Relaxed crystal structures

Sm2ScTaO7 (Imma), relaxed in HSE06:
{"group": "Imma", "cell": {"a": 7.347, "b": 7.465, "c": 10.459}, "sites": [["Sm", "4a", 0, 0, 0], ["Sm", "4c", 0.25, 0.25, 0.25], ["Sc", "4d", 0.25, 0.25, 0.75], ["Ta", "4b", 0, 0, 0.5], ["O", "4e", 0, 0.25, 0.1282], ["O", "4e", 0, 0.25, 0.4341], ["O", "4e", 0, 0.25, 0.8459], ["O", "16j", 0.1979, 0.0326, 0.6249]]}

KLaTa2O7 (Amm2), relaxed in HSE06:
{"group": "Amm2", "cell": {"a": 3.879, "b": 3.889, "c": 22.311}, "sites": [["K", "2a", 0, 0, 0], ["La", "2a", 0, 0, 0.2361], ["Ta", "2b", 0.5, 0, 0.6343], ["Ta", "2b", 0.5, 0, 0.8372], ["O", "2a", 0, 0, 0.6524], ["O", "2a", 0, 0, 0.8172], ["O", "2b", 0.5, 0, 0.1522], ["O", "2b", 0.5, 0, 0.317], ["O", "2b", 0.5, 0, 0.5542], ["O", "2b", 0.5, 0, 0.7346], ["O", "2b", 0.5, 0, 0.9163]]}

Dy2YTaO7 (Cmcm), relaxed in HSE06:
{"group": "Cmcm", "cell": {"a": 7.411, "b": 10.465, "c": 7.445}, "sites": [["Dy", "8g", 0.2326, 0.2672, 0.25], ["Y", "4a", 0, 0, 0], ["Ta", "4b", 0, 0.5, 0], ["O", "4c", 0, 0.1373, 0.25], ["O", "4c", 0, 0.4332, 0.25], ["O", "4c", 0, 0.871, 0.25], ["O", "16h", 0.1959, 0.3753, 0.5322]]}
